Relaxed structures: Fm-3m TiN(100) on I41/amd WB(112)

4 cells of TiN(100) on 1 of WB(112), with [001] along [1-10]; the film is strained by +4.4% and +2.8% in the plane and −1.2% along its normal. The learned potential PET-MAD placed the film on the substrate, for up to three pairs of terminations. DFT then relaxed up to 6 Å on each side of the interface, with the rest of the substrate held and the rest of the film rigid, and the same atoms of each slab alone.

The interface (24 B, 24 N, 24 Ti and 24 W atoms), relaxed in r2SCAN+rVV10:
96
Lattice="4.4171 0 0 0 8.7029 0 0 0 38.4" pbc="T T F"
B 3.286 1.591 7.37
B 0.028 5.942 7.369
B 2.27 0.191 7.587
B 1.048 4.543 7.591
W 1.096 2.173 7.691
W 2.223 6.526 7.691
W 3.286 3.921 7.991
W 0.033 8.273 7.99
B 1.09 0.96 9.515
B 2.221 5.311 9.513
W 3.291 1.65 9.705
W 0.022 6.001 9.705
W 1.095 3.353 10.071
W 2.217 7.703 10.071
B 3.308 4.036 10.237
B 0.002 8.387 10.238
B 3.307 0.416 11.616
B 0.004 4.769 11.617
W 1.095 1.101 11.783
W 2.217 5.453 11.782
W 3.313 2.824 12.23
W 0 7.175 12.23
B 1.104 3.49 12.405
B 2.209 7.841 12.405
B 2.209 4.224 13.739
B 1.104 8.576 13.739
W 3.31 0.546 13.911
W 0.003 4.898 13.911
W 1.099 2.28 14.387
W 2.214 6.631 14.387
B 3.311 2.962 14.555
B 0.002 7.313 14.555
B 4.403 3.679 15.899
B 3.327 8.031 15.899
W 2.193 4.34 16.081
W 1.12 8.691 16.081
W 3.309 1.704 16.483
W 0.004 6.056 16.483
B 1.095 2.416 16.708
B 2.218 6.767 16.708
B 2.177 3.136 18.141
B 1.136 7.488 18.14
W 4.347 3.782 18.25
W 3.383 8.133 18.252
W 1.186 1.184 18.634
B 3.365 1.776 18.647
W 2.127 5.535 18.634
B 4.365 6.128 18.647
Ti 1.733 3.392 20.597
N 4.007 3.507 20.649
Ti 1.578 7.743 20.595
N 3.721 7.859 20.648
N 1.469 1.193 20.708
N 1.843 5.544 20.708
Ti 3.747 1.189 20.762
Ti 3.983 5.538 20.762
Ti 1.611 1.238 22.749
N 1.687 3.411 22.712
Ti 1.701 5.592 22.749
N 1.625 7.763 22.712
N 3.821 1.248 22.774
Ti 3.898 3.416 22.774
N 3.908 5.6 22.774
Ti 3.831 7.77 22.773
N 1.65 1.246 24.83
Ti 3.856 1.243 24.827
Ti 1.661 3.419 24.832
N 3.874 3.416 24.839
N 1.663 5.597 24.83
Ti 3.875 5.593 24.827
Ti 1.651 7.769 24.832
N 3.854 7.768 24.839
Ti 1.654 1.24 26.92
N 3.867 1.239 26.899
N 1.658 3.415 26.899
Ti 3.863 3.416 26.92
Ti 1.654 5.591 26.92
N 3.867 5.591 26.899
N 1.658 7.766 26.899
Ti 3.863 7.767 26.92
N 1.658 1.238 29.001
Ti 3.866 1.238 28.982
Ti 1.657 3.414 28.982
N 3.866 3.413 29.001
N 1.658 5.589 29.001
Ti 3.866 5.589 28.982
Ti 1.657 7.765 28.982
N 3.866 7.765 29.001
Ti 1.659 1.237 30.949
Ti 3.868 3.413 30.949
Ti 1.659 5.588 30.949
Ti 3.868 7.764 30.949
N 3.868 1.239 31.099
N 1.66 3.415 31.099
N 3.868 5.591 31.099
N 1.66 7.767 31.099

The slab of I41/amd WB(112) alone (24 B and 24 W atoms), relaxed in r2SCAN+rVV10:
48
Lattice="4.4171 0 0 0 8.7029 0 0 0 25.6" pbc="T T F"
B 3.286 1.591 7.096
B 0.028 5.942 7.095
B 2.27 0.191 7.312
B 1.048 4.543 7.317
W 1.096 2.173 7.417
W 2.223 6.526 7.417
W 3.286 3.921 7.717
W 0.033 8.273 7.716
B 1.09 0.96 9.241
B 2.221 5.311 9.239
W 3.291 1.65 9.431
W 0.022 6.001 9.431
W 1.095 3.353 9.797
W 2.217 7.703 9.797
B 3.308 4.036 9.963
B 0.002 8.387 9.964
B 3.307 0.416 11.342
B 0.004 4.769 11.343
W 1.095 1.101 11.509
W 2.217 5.453 11.508
W 3.313 2.824 11.956
W 0 7.175 11.956
B 1.104 3.49 12.131
B 2.209 7.841 12.131
B 2.209 4.224 13.465
B 1.104 8.576 13.465
W 3.314 0.56 13.643
W 4.416 4.912 13.643
W 1.099 2.284 14.112
W 2.213 6.635 14.112
B 3.313 2.96 14.279
B 4.417 7.312 14.279
B 0.011 3.696 15.65
B 3.302 8.047 15.65
W 1.089 0.021 15.834
W 2.224 4.373 15.835
W 3.29 1.725 16.187
W 0.023 6.077 16.188
B 1.091 2.405 16.39
B 2.222 6.756 16.39
W 0.017 3.794 17.909
W 3.296 8.146 17.909
W 1.107 1.174 18.203
W 2.206 5.525 18.203
B 2.257 3.17 18.318
B 1.056 7.521 18.316
B 3.3 1.768 18.547
B 0.012 6.119 18.548

The strained slab of Fm-3m TiN(100) alone (24 N and 24 Ti atoms), relaxed in r2SCAN+rVV10:
48
Lattice="4.4171 0 0 0 8.7029 0 0 0 24" pbc="T T F"
N 1.657 1.261 6.779
N 3.866 3.437 6.779
N 1.657 5.612 6.779
N 3.866 7.788 6.779
Ti 3.866 1.261 6.919
Ti 1.657 3.437 6.919
Ti 3.866 5.612 6.919
Ti 1.657 7.788 6.919
Ti 1.657 1.261 8.913
N 3.866 1.261 8.863
N 1.657 3.437 8.863
Ti 3.866 3.437 8.913
Ti 1.657 5.612 8.913
N 3.866 5.612 8.863
N 1.657 7.788 8.863
Ti 3.866 7.788 8.913
N 1.658 1.261 10.985
Ti 3.867 1.261 10.953
Ti 1.658 3.437 10.953
N 3.866 3.437 10.985
N 1.658 5.613 10.985
Ti 3.867 5.612 10.953
Ti 1.658 7.788 10.953
N 3.866 7.788 10.985
N 3.868 1.261 13.03
N 1.66 3.436 13.03
N 3.868 5.612 13.03
N 1.66 7.788 13.03
Ti 1.656 1.261 13.052
Ti 3.864 3.437 13.052
Ti 1.656 5.613 13.052
Ti 3.864 7.789 13.052
N 1.659 1.259 15.133
Ti 3.867 1.259 15.113
Ti 1.659 3.435 15.113
N 3.868 3.435 15.133
N 1.659 5.611 15.133
Ti 3.867 5.611 15.113
Ti 1.659 7.787 15.113
N 3.868 7.786 15.133
Ti 1.661 1.258 17.08
Ti 3.869 3.434 17.08
Ti 1.661 5.61 17.08
Ti 3.869 7.786 17.08
N 3.87 1.261 17.23
N 1.661 3.437 17.23
N 3.87 5.612 17.23
N 1.661 7.788 17.23
